Relaxed structures from a DFT study of interstitial Fe in ScAl7N8 (Cm)

They can include metastable forms and reference structures, such as a clean host or a free molecule. Learned potentials proposed many of the starting structures, and made any amorphous part.

A periodic cell (Al56FeN64Sc8, atomic moments summing to 2.1 μB), relaxed in r2SCAN:
129
Lattice="-10.0372 -6.3218 -0.0035 10.0372 -6.3218 0.0035 0.0141 -6.3218 10.9645" pbc="T T T"
Al 0.004 -9.483 0.019
N 1.966 -9.483 0.012
Al -5.006 -6.319 0.037
N -3.063 -6.314 0.018
Sc -0.037 -6.319 0.001
Al 5.031 -6.324 0.04
N 6.974 -6.329 0.022
Sc 10 -6.325 0.004
N -2.991 -3.161 0.007
Al 0 -3.161 0.038
N 1.957 -3.161 0.033
Sc 4.986 -3.161 0.033
Al 2.526 -11.092 0.922
Al -2.505 -11.048 0.934
Al -2.505 -7.917 0.934
Al 2.526 -7.874 0.923
N -0.627 -10.965 0.969
N -0.628 -8 0.969
Al -7.503 -7.887 0.95
Al 7.544 -7.923 0.958
N -5.621 -7.8 1.003
N 4.406 -7.802 0.979
N -5.631 -4.841 0.976
Al 2.534 -4.757 0.954
N 4.416 -4.844 1.007
Al -2.493 -4.72 0.955
N -0.612 -4.652 0.985
N -0.611 -1.669 0.985
Al -0.033 -11.065 2.723
N 1.862 -11.09 2.709
Al -9.999 -7.917 2.731
Al -0.034 -7.9 2.723
N 1.861 -7.877 2.71
Al 5.02 -7.889 2.737
Al -5.018 -4.755 2.733
Al 0.038 -4.726 2.735
N -3.1 -11.08 2.75
N -8.098 -7.907 2.752
Al -5.014 -7.875 2.772
N -3.1 -7.885 2.751
N 6.928 -7.907 2.774
Al 5.023 -4.769 2.775
N -3.11 -4.736 2.77
N 1.939 -4.738 2.756
N -0.639 -9.483 3.538
Al 2.421 -9.483 3.469
N 4.302 -9.483 3.487
N -0.571 -3.161 3.485
N -0.545 -12.65 3.65
Al -2.455 -12.65 3.65
Al 2.494 -12.642 3.641
Al -2.538 -9.483 3.639
N -5.659 -6.299 3.573
Al 2.494 -6.325 3.642
N 4.378 -6.345 3.578
Al -7.499 -9.483 3.672
N -5.569 -9.483 3.662
Al 7.58 -9.483 3.661
Al -2.456 -6.315 3.651
N -0.545 -6.315 3.65
Al 4.188 -9.482 5.335
N 2.178 -9.483 5.424
N -2.902 -12.608 5.473
Al 0.031 -12.619 5.493
N 1.956 -12.639 5.483
Sc 5.048 -12.549 5.512
N -8.024 -9.483 5.483
Al -5.016 -9.483 5.506
N -3.05 -9.482 5.49
Sc 0.04 -9.482 5.451
N 7.589 -9.484 5.528
Sc 9.884 -9.483 5.497
N -2.905 -6.356 5.474
Sc 5.051 -6.42 5.513
Al 0.031 -6.346 5.493
N 1.956 -6.327 5.483
Al 2.526 -14.244 6.411
Al -2.338 -14.132 6.407
Al 7.699 -11.154 6.412
Al -2.466 -11.051 6.418
Al -7.51 -11.044 6.407
N -5.607 -11.007 6.442
N -5.608 -7.96 6.442
Al -2.466 -7.914 6.418
N -0.482 -14.051 6.512
N -0.565 -11.113 6.465
Al 2.443 -11.125 6.491
N -0.565 -7.851 6.465
Al 2.442 -7.841 6.492
N -0.482 -4.914 6.511
N 4.286 -10.969 6.553
Fe 5.907 -9.476 6.62
N 4.283 -7.996 6.556
N -3.094 -14.232 8.224
Al -9.978 -11.096 8.248
N -8.079 -11.082 8.247
N 6.943 -11.056 8.228
Al -5.003 -11.044 8.207
N -3.088 -11.047 8.231
Al -5.003 -7.922 8.207
N -3.089 -7.919 8.231
Al -5.039 -14.21 8.285
Al 0.059 -14.191 8.252
N 1.958 -14.205 8.251
Al -0.02 -11.075 8.252
N 1.88 -11.079 8.282
Al 4.999 -11.076 8.287
Al -0.02 -7.889 8.252
N 1.879 -7.887 8.283
N -0.652 -12.643 9.04
N -5.645 -9.483 9.012
N -0.653 -6.322 9.039
Al -2.438 -15.805 9.13
N -0.522 -15.805 9.133
Al 2.513 -15.805 9.119
Al 7.507 -12.65 9.13
Al -2.53 -12.638 9.126
Al -2.469 -9.483 9.149
Al 2.475 -9.483 9.148
N 4.365 -9.483 9.065
N 4.48 -12.66 9.165
Al -7.472 -12.638 9.153
N -5.557 -12.627 9.162
Al 2.565 -12.649 9.157
N -0.557 -9.482 9.161
N -2.971 -15.805 10.947
Sc 4.992 -15.804 10.96
N -7.987 -12.654 10.96
N 2.05 -12.634 10.963

A periodic cell (Al28FeN32Sc4, charge -2), relaxed in r2SCAN:
65
Lattice="-5.0116 6.3218 5.4805 5.0116 6.3218 -5.4805 -5.0257 6.3218 -5.484" pbc="T T T"
Al 0.025 10.95 -8.291
Al -2.393 12.594 -7.378
N -0.49 12.616 -7.36
Al -2.565 9.48 -7.293
N -0.707 9.498 -7.336
N -2.819 12.483 -5.579
N -2.892 6.391 -5.501
Al 0.039 6.388 -5.466
N 1.939 6.359 -5.466
Sc 0.067 9.471 -5.479
Al 0.028 12.556 -5.496
Sc -4.985 18.86 -5.453
Al -4.984 9.501 -5.438
N -3.061 9.465 -5.434
N 2.143 9.508 -5.417
Sc -4.91 12.83 -5.413
Al -5.208 15.773 -5.239
Al -2.317 14.034 -4.755
Al -2.443 7.918 -4.531
N -0.569 7.853 -4.452
Al 2.592 7.897 -4.548
N -5.565 7.956 -4.54
Al -2.43 11.01 -4.539
N -5.549 11.055 -4.541
N -0.56 11.093 -4.46
N -5.866 17.36 -4.455
N -5.95 14.242 -4.422
Fe -3.339 15.678 -3.986
Al -4.927 7.886 -2.78
Al -4.937 11.091 -2.777
Al -5.036 14.326 -2.79
N 1.892 4.737 -2.696
N -3.038 4.751 -2.671
Al 0.026 4.798 -2.672
N -3.032 7.91 -2.725
Al 0.048 7.913 -2.684
N 1.969 7.877 -2.743
N -3.041 11.069 -2.733
Al 0.042 11.059 -2.693
N -3.1 14.26 -2.548
N -5.529 9.485 -2.1
Al -7.404 9.496 -1.966
N -0.6 6.362 -1.858
N -0.634 12.619 -1.896
N -0.501 3.171 -1.804
Al -2.486 6.328 -1.809
Al -2.471 9.49 -1.788
Al -7.436 12.668 -1.842
N -5.53 12.662 -1.836
Al -2.519 12.66 -1.81
Al -2.381 3.18 -1.747
N -0.529 9.487 -1.735
N -7.421 9.539 -0.155
N -3.096 6.28 -0.011
Sc -5.243 9.503 -0.046
N -3.095 9.491 -0.021
Al -2.409 4.786 0.935
Al -2.727 7.901 0.949
Al -2.666 11.053 0.943
Al -7.345 11.197 0.881
N -5.479 7.708 0.993
N -5.485 11.262 1.038
N -3.053 4.78 2.734
Al -5.018 7.864 2.787
N -3.148 7.89 2.819

A periodic cell (Al28FeN32Sc4, charge -1, atomic moments summing to 1.3 μB), relaxed in r2SCAN:
65
Lattice="-5.0116 6.3218 5.4805 5.0116 6.3218 -5.4805 -5.0257 6.3218 -5.484" pbc="T T T"
Al 0.012 10.953 -8.187
Al -2.529 9.455 -7.261
N -0.664 9.455 -7.292
Al -2.416 12.618 -7.304
N -0.511 12.603 -7.319
Al 0.04 6.332 -5.466
N 1.96 6.318 -5.473
N 2.123 9.454 -5.472
N -2.845 12.587 -5.497
Al 0.04 12.58 -5.466
Al -4.999 9.454 -5.442
N -3.058 9.456 -5.423
Sc 0.05 9.455 -5.421
Sc -4.93 12.807 -5.437
Sc -4.923 18.742 -5.435
N -5.572 7.891 -4.556
Al -2.441 7.87 -4.555
Al 2.593 7.873 -4.552
N -5.572 11.016 -4.556
Al -2.443 11.042 -4.555
Al -2.329 14.116 -4.554
N -0.568 7.787 -4.485
N -0.569 11.125 -4.486
Fe -4.085 15.794 -4.549
N -5.797 14.334 -4.403
N -5.796 17.215 -4.401
Al -4.983 7.84 -2.797
N -3.107 7.823 -2.777
Al -4.983 11.071 -2.797
N -3.107 11.088 -2.777
N -3.043 4.701 -2.72
Al 0.038 4.758 -2.652
Al 0.025 7.87 -2.727
N 1.958 7.874 -2.725
Al 0.025 11.04 -2.728
N -3.041 14.209 -2.722
Al -4.997 14.282 -2.711
N 1.917 4.727 -2.646
N -5.52 9.456 -2.063
Al -2.654 9.455 -1.996
N -0.754 9.455 -2.029
N -0.616 6.334 -1.874
Al -7.431 9.455 -1.858
N -0.615 12.575 -1.872
Al -2.412 3.133 -1.823
N -0.514 3.133 -1.81
Al -2.498 6.295 -1.826
Al -7.425 12.616 -1.825
N -5.52 12.631 -1.84
Al -2.497 12.615 -1.825
Al -0.881 9.452 -0.175
N -2.898 9.455 -0.066
N -3.052 6.27 0.007
N -7.358 9.454 0.005
Sc -5.194 9.455 -0.015
N -7.851 12.65 -0.019
Al -2.419 4.715 0.928
Al -7.34 11.119 0.926
Al -2.634 7.837 1.005
Al -2.632 11.072 1.005
N -5.443 7.711 1.052
N -5.443 11.199 1.051
N -3.053 4.714 2.755
Al -4.973 7.829 2.83
N -3.095 7.862 2.834

A periodic cell (Al56FeN64Sc8, charge -1, atomic moments summing to 1.4 μB), relaxed in r2SCAN:
129
Lattice="-10.0372 -6.3218 -0.0035 10.0372 -6.3218 0.0035 0.0141 -6.3218 10.9645" pbc="T T T"
Al 0.006 -9.482 0.016
N 1.97 -9.482 0.012
Al -5.01 -6.332 0.024
N -3.066 -6.316 0.02
Al 5.027 -6.31 0.027
N 6.971 -6.326 0.023
N -2.996 -3.16 0.008
Al -0.017 -3.16 0.049
Sc -5.042 -9.482 0.07
N 1.925 -3.16 0.058
Al 2.53 -11.096 0.918
Al -2.504 -11.047 0.931
Al -2.504 -7.916 0.931
Al 2.53 -7.869 0.919
N -0.627 -10.966 0.965
N -0.627 -7.999 0.964
Al -7.506 -7.888 0.958
Al 7.536 -7.918 0.957
N -5.628 -7.793 1.021
N 4.409 -7.793 0.969
N -5.629 -4.85 0.965
Al 2.531 -4.754 0.961
N 4.41 -4.85 1.025
Al -2.5 -4.724 0.954
N -0.62 -4.659 0.985
N -0.621 -1.661 0.985
N -3.101 -11.079 2.746
Al -0.039 -11.069 2.718
N 1.85 -11.099 2.699
Al -9.998 -7.915 2.73
N -3.101 -7.884 2.747
Al -0.039 -7.895 2.719
N 1.85 -7.867 2.7
Al 5.013 -7.891 2.736
Al -5.025 -4.753 2.732
Al 0.039 -4.728 2.733
N -8.098 -7.902 2.76
Al -5.018 -7.867 2.787
N 6.923 -7.905 2.768
Al 5.02 -4.778 2.791
N -3.115 -4.737 2.764
N 1.94 -4.742 2.764
N 4.254 -9.483 3.433
N -0.643 -9.482 3.528
Al 2.39 -9.483 3.451
N -0.566 -3.16 3.467
N -0.545 -12.65 3.646
Al -2.454 -12.648 3.649
Al -2.544 -9.482 3.637
N 4.379 -6.354 3.593
N -5.66 -6.29 3.588
N -0.546 -6.314 3.647
Al 2.493 -12.637 3.653
Al -7.503 -9.483 3.679
N -5.571 -9.483 3.666
Al 7.579 -9.482 3.656
Al -2.455 -6.314 3.65
Al 2.495 -6.329 3.654
Al 4.17 -9.486 5.293
Sc 0.028 -9.482 5.447
N 2.153 -9.484 5.404
N -2.871 -12.583 5.465
Al 0.016 -12.618 5.499
N 1.944 -12.632 5.488
Sc 5.077 -12.485 5.527
N -8.02 -9.483 5.489
Al -5.02 -9.484 5.515
N -3.05 -9.481 5.489
N 7.652 -9.483 5.505
Sc 9.858 -9.482 5.497
Sc 5.084 -6.486 5.529
N -2.876 -6.377 5.466
Al 0.018 -6.346 5.499
N 1.945 -6.335 5.489
Al 2.534 -14.237 6.408
Al -2.362 -14.135 6.397
Al -7.502 -11.051 6.404
Al 7.674 -11.148 6.403
N -5.598 -11.028 6.435
Al -2.466 -11.045 6.419
N -5.599 -7.94 6.435
Al -2.467 -7.917 6.419
N -0.49 -14.045 6.52
N -0.565 -11.105 6.472
Al 2.431 -11.112 6.499
Fe 5.94 -9.464 6.465
N -0.566 -7.857 6.472
Al 2.433 -7.855 6.498
N -0.49 -4.919 6.52
N 4.258 -10.931 6.569
N 4.259 -8.039 6.571
N -3.083 -14.235 8.241
Al -9.976 -11.099 8.247
N -8.072 -11.089 8.249
Al -5.004 -11.061 8.202
N 6.954 -11.051 8.242
N -3.088 -11.047 8.234
Al -5.004 -7.904 8.202
N -3.088 -7.917 8.234
Al 0.061 -14.188 8.251
N 1.965 -14.198 8.253
Al -0.03 -11.075 8.259
N 1.861 -11.072 8.291
Al 5.017 -10.981 8.274
Al 5.016 -7.983 8.278
Al -0.029 -7.889 8.258
N 1.861 -7.894 8.291
N -0.657 -12.643 9.046
N -5.639 -9.483 9.006
N -0.657 -6.321 9.045
Al -2.433 -15.804 9.125
N -0.51 -15.804 9.136
Al 2.516 -15.804 9.114
Al -7.458 -12.654 9.147
N -5.546 -12.66 9.145
Al -2.537 -12.645 9.126
N 4.492 -12.626 9.148
Al 7.5 -12.641 9.129
Al 2.58 -12.633 9.15
Al -2.477 -9.482 9.15
N -0.567 -9.482 9.169
Al 2.451 -9.483 9.177
N 4.313 -9.483 9.16
N -2.959 -15.804 10.949
Sc 4.986 -15.804 10.957
N -7.983 -12.658 10.956
Sc -0.019 -12.639 10.963
N 2.055 -12.629 10.96
Sc 10.018 -12.647 10.966

A periodic cell (Al28FeN32Sc4, charge -1, atomic moments summing to 1 μB), relaxed in r2SCAN:
65
Lattice="-5.0116 6.3218 5.4805 5.0116 6.3218 -5.4805 -5.0257 6.3218 -5.484" pbc="T T T"
Al 0.048 11.062 -8.141
N -0.635 9.5 -7.376
Al -2.514 9.475 -7.268
Al -2.44 12.67 -7.286
N -0.534 12.656 -7.282
Al -2.563 15.817 -7.295
N -3.042 6.335 -5.467
Sc 4.911 6.326 -5.474
N 2.008 6.529 -5.455
N -2.921 12.678 -5.469
N -3.092 15.831 -5.457
Al -0.026 6.283 -5.434
Al -4.984 9.505 -5.411
N -3.039 9.486 -5.441
Sc 0.005 9.465 -5.446
N 2.076 9.53 -5.448
Sc -4.988 12.64 -5.428
Al -5.023 15.795 -5.438
Al -2.445 11.091 -4.556
Al -2.432 14.281 -4.567
N -0.628 7.804 -4.465
Al -2.505 7.876 -4.523
N -5.589 8.015 -4.468
Al 2.568 7.988 -4.489
N -0.568 11.17 -4.505
N -5.58 14.3 -4.462
N -5.595 10.983 -4.437
N -5.54 17.281 -4.415
N -3.042 11.069 -2.803
N -3.072 14.333 -2.76
N -3.09 4.751 -2.658
Al -0.004 4.782 -2.695
Al -5.004 7.934 -2.702
N -3.091 7.901 -2.707
Al 0.033 7.872 -2.724
N 1.921 7.894 -2.701
Al 0.038 11.103 -2.744
Al -4.991 14.263 -2.708
N 1.927 4.753 -2.641
Al -4.997 11.038 -2.631
N -5.737 9.448 -1.951
N -0.557 12.704 -1.988
Al -2.394 12.804 -1.971
N -0.622 6.348 -1.872
Al -2.426 3.203 -1.789
N -0.516 3.181 -1.776
Al -2.505 6.333 -1.795
Al -2.371 9.41 -1.843
N -0.483 9.491 -1.839
Al -7.506 12.665 -1.801
N -5.614 12.708 -1.825
Fe -3.315 11.194 -0.795
N -3.032 6.314 0.05
Al -4.981 6.373 0.049
N -2.795 9.371 0.03
Sc -4.951 9.664 -0.047
Al -2.445 4.752 0.982
N -5.571 7.883 0.972
Al -2.435 7.873 0.979
Al -7.57 11.093 0.981
Al -2.362 10.923 1.127
N -5.739 11.201 1.101
Al -4.949 7.957 2.717
N -3.083 4.773 2.772
N -3.065 7.919 2.778

A periodic cell (Al28FeN32Sc4, charge +1, atomic moments summing to 2.9 μB), relaxed in r2SCAN:
65
Lattice="-5.0116 6.3218 5.4805 5.0116 6.3218 -5.4805 -5.0257 6.3218 -5.484" pbc="T T T"
Al 0.075 11.019 -8.301
Al -2.626 9.365 -7.39
N -0.648 9.46 -7.417
Al -2.562 12.756 -7.407
N -0.526 12.665 -7.347
Al -2.531 15.811 -7.339
Fe -1.455 11.068 -6.398
N 1.976 6.317 -5.463
Al -5.018 9.469 -5.467
N -3.061 9.461 -5.475
N 2.138 9.473 -5.508
N -2.957 12.611 -5.509
Al -4.991 15.78 -5.477
N -3.043 15.782 -5.485
Sc 0.091 9.381 -5.448
Al -2.483 7.86 -4.553
Al 2.576 7.906 -4.564
Al -2.477 14.193 -4.551
N -0.616 7.762 -4.498
N -5.594 7.975 -4.507
N -5.588 10.96 -4.491
N -0.6 11.115 -4.5
N -5.605 14.304 -4.497
N -5.608 17.269 -4.529
Al -2.568 11.041 -4.413
N -3.059 4.707 -2.752
Al 0.018 4.74 -2.754
Al -4.976 7.929 -2.756
Al -0.018 7.88 -2.75
N 1.89 7.943 -2.784
N 1.934 4.748 -2.744
N -3.075 7.903 -2.732
Al -5.019 11.034 -2.72
N -3.117 11.03 -2.659
Al 0.021 11.057 -2.739
Al -4.993 14.219 -2.74
N -3.085 14.223 -2.734
N -0.648 12.617 -1.955
Al -2.415 3.144 -1.854
Al -2.502 6.304 -1.866
N -0.616 6.302 -1.949
N -5.666 9.467 -1.949
N -0.498 3.137 -1.845
Al -2.445 9.456 -1.808
N -0.537 9.466 -1.832
Al -7.463 12.61 -1.841
N -5.553 12.632 -1.827
Al -2.524 12.637 -1.829
N -3.009 6.303 -0.005
Sc -0.014 6.307 -0.006
Sc -5.026 9.462 -0.016
N -2.955 9.457 0.003
N -7.975 12.62 -0.025
Al -4.993 12.616 0.02
Sc -0.004 12.626 -0.024
Al -4.921 6.351 0.051
Al -2.443 4.715 0.935
Al -2.453 7.895 0.923
Al -2.463 11.031 0.922
Al -7.475 11.059 0.912
N -5.612 7.791 0.977
N -5.599 11.129 0.97
N -3.082 4.741 2.734
Al -5.011 7.847 2.729
N -3.105 7.816 2.713

A periodic cell (Al28FeN32Sc4, charge +1, atomic moments summing to 2.9 μB), relaxed in r2SCAN:
65
Lattice="-5.0116 6.3218 5.4805 5.0116 6.3218 -5.4805 -5.0257 6.3218 -5.484" pbc="T T T"
Al 0.058 11.08 -8.276
Al -2.235 9.456 -7.548
N -0.423 9.457 -7.524
Al 2.397 9.458 -7.39
Al -2.446 12.601 -7.287
N -0.541 12.605 -7.299
Al -2.539 15.779 -7.288
Fe -4.123 9.458 -6.285
N -2.928 6.328 -5.466
Sc -5.02 6.395 -5.464
N -2.461 9.457 -5.493
Sc -0.137 9.457 -5.482
N 2.07 9.457 -5.451
Sc -5.02 12.518 -5.464
N -2.928 12.587 -5.466
Al -5.004 15.779 -5.463
N -3.059 15.779 -5.448
Al -2.486 14.182 -4.556
Al -2.354 7.828 -4.508
Al -2.354 11.087 -4.508
N -5.602 14.253 -4.541
N -5.602 17.304 -4.541
N -0.461 7.738 -4.441
Al 2.288 7.744 -4.44
N -5.869 7.878 -4.365
N -5.869 11.034 -4.364
N -0.461 11.176 -4.441
N -3.081 4.742 -2.755
N 1.96 4.717 -2.759
Al 0.001 4.775 -2.757
N -3.106 7.894 -2.76
N -3.106 11.021 -2.76
Al -4.953 14.156 -2.795
N -3.081 14.173 -2.754
Al -5.03 7.892 -2.716
Al -5.03 11.022 -2.715
N 1.874 7.845 -2.618
Al 0 7.857 -2.648
Al 0 11.057 -2.648
N -0.659 6.287 -1.902
N -5.663 9.457 -1.921
N -0.659 12.628 -1.901
N -0.67 3.135 -1.835
Al -2.534 6.309 -1.844
Al -2.474 9.457 -1.844
N -0.572 9.457 -1.814
Al -7.457 12.635 -1.806
N -5.553 12.631 -1.818
Al -2.535 12.607 -1.844
Al -5.014 6.334 0.012
N -3.103 6.349 -0.018
Sc -5.02 9.457 0.006
N -2.95 9.457 -0.017
Al -5.013 12.58 0.011
N -3.102 12.564 -0.018
Al -1.049 3.134 0.262
Al -2.456 7.886 0.887
Al -2.456 11.027 0.886
Al -7.498 11.055 0.924
Al -2.723 4.848 1.041
N -5.625 7.799 0.986
N -5.625 11.116 0.986
Al -5.011 7.818 2.724
N -3.052 7.874 2.721
N -3.138 4.747 2.862

A periodic cell (Al28FeN32Sc4, charge +1, atomic moments summing to 2.9 μB), relaxed in r2SCAN:
65
Lattice="-5.0116 6.3218 5.4805 5.0116 6.3218 -5.4805 -5.0257 6.3218 -5.484" pbc="T T T"
Al 0.03 11.032 -8.26
N -0.542 9.455 -7.493
Al 2.437 9.456 -7.46
Al -2.437 9.455 -7.337
Al -2.445 12.583 -7.299
N -0.534 12.579 -7.287
Al -2.507 15.778 -7.305
Sc -4.996 6.352 -5.47
N -2.491 9.455 -5.459
Sc -0.103 9.455 -5.501
N 2.158 9.454 -5.518
Sc -4.996 12.557 -5.47
N -2.915 12.61 -5.488
Al -4.983 15.777 -5.46
N -3.033 15.777 -5.465
Al -2.282 7.783 -4.563
Al -2.281 11.128 -4.564
Al -2.456 14.183 -4.567
N -0.419 7.73 -4.456
Al 2.416 7.805 -4.487
N -0.419 11.18 -4.456
N -5.59 14.262 -4.534
N -5.591 17.291 -4.534
N -5.717 7.959 -4.447
N -5.717 10.951 -4.446
Fe -4.041 9.459 -4.146
N -3.095 4.743 -2.774
N -3.084 7.897 -2.768
N -3.084 11.014 -2.768
Al -4.981 14.2 -2.779
N -3.095 14.168 -2.774
Al 0.025 4.723 -2.74
N 1.943 4.707 -2.725
Al -5.057 7.826 -2.679
Al 0.059 7.842 -2.676
N 1.948 7.848 -2.668
Al -5.058 11.086 -2.678
Al 0.059 11.068 -2.676
N -0.645 3.133 -1.911
Al -2.502 6.298 -1.855
N -0.624 6.277 -1.914
N -5.627 9.456 -1.933
Al -2.502 12.612 -1.855
N -0.624 12.633 -1.915
Al -2.414 9.455 -1.82
N -0.513 9.455 -1.826
Al -7.457 12.649 -1.817
N -5.546 12.655 -1.806
Al -0.868 3.133 -0.075
Al -4.947 6.332 0.023
N -3.029 6.334 -0.008
Sc -4.995 9.455 0.007
N -2.927 9.456 -0.012
N -7.927 12.623 -0.006
Al -4.947 12.578 0.023
N -3.029 12.577 -0.008
Al -2.442 7.901 0.935
Al -7.468 11.049 0.914
Al -2.442 11.01 0.935
Al -2.595 4.783 0.992
N -5.593 7.792 0.98
N -5.593 11.118 0.98
Al -4.986 7.865 2.74
N -3.063 4.741 2.812
N -3.068 7.881 2.755

A periodic cell (Al28FeN32Sc4, charge +4, net moment 2 μB), relaxed in HSE06:
65
Lattice="-5.0116 6.3218 5.4805 5.0116 6.3218 -5.4805 -5.0257 6.3218 -5.484" pbc="T T T"
Sc -0.016 12.599 -10.921
Al 0.174 11.151 -8.182
N -0.573 9.479 -7.571
Al -2.416 12.648 -7.289
N -0.514 12.627 -7.296
Al -3.267 9.479 -7.13
N -2.963 6.328 -5.469
Al -0.001 6.376 -5.464
N 1.949 6.419 -5.52
Sc -0.035 9.479 -5.527
N 2.073 9.479 -5.503
N -2.963 12.63 -5.469
Al -0.001 12.581 -5.464
Al -4.895 15.8 -5.521
N -2.999 15.8 -5.466
Sc -5.027 12.68 -5.44
Al -5.074 9.479 -5.283
N -3.118 9.479 -5.332
Al -2.41 14.2 -4.569
N -5.613 7.931 -4.458
Al -2.476 7.885 -4.483
N -0.59 7.854 -4.49
Al 2.543 7.939 -4.521
N -5.613 11.026 -4.458
Al -2.476 11.072 -4.482
N -0.59 11.103 -4.49
N -5.699 14.412 -4.406
N -5.699 17.19 -4.406
Fe -6.668 15.8 -3.465
N 2.009 4.679 -2.762
Al -0.003 4.815 -2.763
N -2.977 4.718 -2.746
Al -4.969 7.918 -2.699
N -3.057 7.912 -2.661
Al 0.059 7.896 -2.736
N 1.957 7.87 -2.717
Al -4.969 11.04 -2.699
N -3.057 11.045 -2.66
Al 0.059 11.062 -2.736
Al -4.837 14.128 -2.702
N -2.978 14.24 -2.745
Al -2.457 6.316 -1.851
N -0.568 6.332 -1.895
Al -7.5 9.479 -1.858
N -5.618 9.479 -1.92
Al -2.457 12.642 -1.851
N -0.568 12.626 -1.895
Al -2.368 3.157 -1.813
N -0.329 3.157 -1.786
Al -2.387 9.478 -1.804
N -0.492 9.479 -1.8
Al -7.428 12.632 -1.809
N -5.525 12.653 -1.815
N -3.062 6.216 -0.04
Sc -5.005 9.479 -0.006
N -2.879 9.479 0.158
Al -2.633 7.719 0.843
Al -2.633 11.239 0.843
Al -7.422 11.079 0.911
Al -2.469 4.697 0.959
N -5.535 7.788 0.962
N -5.535 11.17 0.962
Al -5.014 7.821 2.718
N -3.002 7.956 2.718
N -3.054 4.766 2.763

A periodic cell (Al28FeN32Sc4, charge +3, net moment 1 μB), relaxed in HSE06:
65
Lattice="-5.0116 6.3218 5.4805 5.0116 6.3218 -5.4805 -5.0257 6.3218 -5.484" pbc="T T T"
Sc -0.01 12.604 -10.925
Al 0.095 11.11 -8.166
N -0.709 9.479 -7.488
N -0.526 12.64 -7.296
Al -2.425 12.653 -7.292
Al -2.708 9.479 -7.08
N -2.955 6.323 -5.465
Al -0.014 6.362 -5.457
N 1.94 6.43 -5.517
Sc -0.013 9.479 -5.506
N 2.06 9.479 -5.494
N -2.955 12.634 -5.465
Al -0.014 12.595 -5.457
Al -4.895 15.801 -5.529
N -2.995 15.801 -5.467
Al -5.037 9.479 -5.387
Sc -5.021 12.675 -5.444
N -3.089 9.479 -5.322
N -0.593 7.843 -4.486
Al -2.474 7.875 -4.467
Al 2.556 7.949 -4.525
N -5.597 7.953 -4.478
N -5.597 11.005 -4.478
Al -2.474 11.083 -4.467
N -0.594 11.114 -4.486
Al -2.419 14.205 -4.545
N -5.689 14.395 -4.44
N -5.689 17.206 -4.44
N 2.015 4.684 -2.752
N -3.044 4.714 -2.742
Al 0.037 4.748 -2.719
Al -4.972 7.921 -2.712
N -3.059 7.906 -2.656
Al 0.053 7.878 -2.735
N 1.956 7.874 -2.721
Al -4.972 11.037 -2.712
N -3.059 11.051 -2.656
Al 0.053 11.079 -2.735
Al -4.916 14.169 -2.685
N -3.044 14.244 -2.742
Al -2.469 6.293 -1.853
N -0.573 6.309 -1.9
Al -7.5 9.479 -1.857
N -5.619 9.479 -1.92
N -0.573 12.649 -1.9
Al -2.469 12.665 -1.853
Al -2.397 3.157 -1.82
N -0.462 3.157 -1.795
Al -2.39 9.479 -1.802
N -0.491 9.479 -1.813
Al -7.436 12.627 -1.811
N -5.537 12.639 -1.815
N -3.072 6.206 -0.037
Sc -5.012 9.479 0.001
N -2.886 9.479 0.126
Al -2.634 7.705 0.846
Al -2.634 11.252 0.845
Al -7.43 11.075 0.936
Al -2.455 4.687 0.955
N -5.536 7.797 0.989
N -5.536 11.16 0.989
Fe -1.708 9.479 1.849
N -2.997 7.952 2.729
N -3.056 4.761 2.76
Al -4.975 7.888 2.761

A periodic cell (Al28FeN32Sc4, charge +2), relaxed in HSE06:
65
Lattice="-5.0116 6.3218 5.4805 5.0116 6.3218 -5.4805 -5.0257 6.3218 -5.484" pbc="T T T"
Al 0.065 11.074 -8.187
N -0.69 9.467 -7.445
Al -2.432 12.631 -7.307
N -0.531 12.627 -7.306
Al -2.649 9.466 -7.097
Al -0.019 6.343 -5.464
N 1.933 6.409 -5.52
Sc -0.004 9.466 -5.502
N 2.067 9.466 -5.496
N -2.952 12.621 -5.477
Al -0.019 12.59 -5.464
Sc -5.019 12.656 -5.459
Al -4.93 15.788 -5.513
N -3.013 15.788 -5.473
Sc -5.018 18.92 -5.459
Al -5.04 9.466 -5.408
N -3.095 9.467 -5.341
Al -2.436 14.194 -4.55
N -0.598 7.824 -4.491
N -5.603 7.946 -4.486
Al -2.477 7.864 -4.482
Al 2.552 7.93 -4.532
N -5.603 10.987 -4.486
Al -2.477 11.07 -4.482
N -0.598 11.108 -4.491
N -5.673 14.346 -4.471
N -5.673 17.23 -4.471
N 1.998 4.686 -2.752
N -3.061 4.7 -2.749
Al 0.042 4.734 -2.73
Al -4.981 7.906 -2.722
N -3.068 7.892 -2.675
Al 0.041 7.865 -2.737
N 1.947 7.864 -2.727
Al -4.981 11.026 -2.721
N -3.068 11.041 -2.674
Al 0.042 11.068 -2.737
Al -4.947 14.181 -2.706
N -3.062 14.233 -2.748
Al -2.485 6.278 -1.862
N -0.589 6.295 -1.913
Al -7.513 9.467 -1.857
N -5.629 9.466 -1.927
N -0.589 12.638 -1.913
Al -2.484 12.655 -1.862
Al -2.411 3.145 -1.831
N -0.483 3.145 -1.809
Al -2.405 9.466 -1.807
N -0.501 9.467 -1.822
Al -7.443 12.625 -1.826
N -5.542 12.628 -1.826
N -3.079 6.202 -0.039
Sc -5.011 9.466 -0.003
N -7.963 12.634 0.004
N -2.906 9.467 0.079
Al -2.594 7.709 0.836
Al -2.595 11.225 0.836
Al -2.459 4.681 0.948
Al -7.448 11.06 0.93
N -5.555 7.788 0.982
N -5.555 11.145 0.982
Fe -1.744 9.467 1.844
N -3.014 7.925 2.728
N -3.064 4.747 2.754
Al -4.97 7.876 2.751
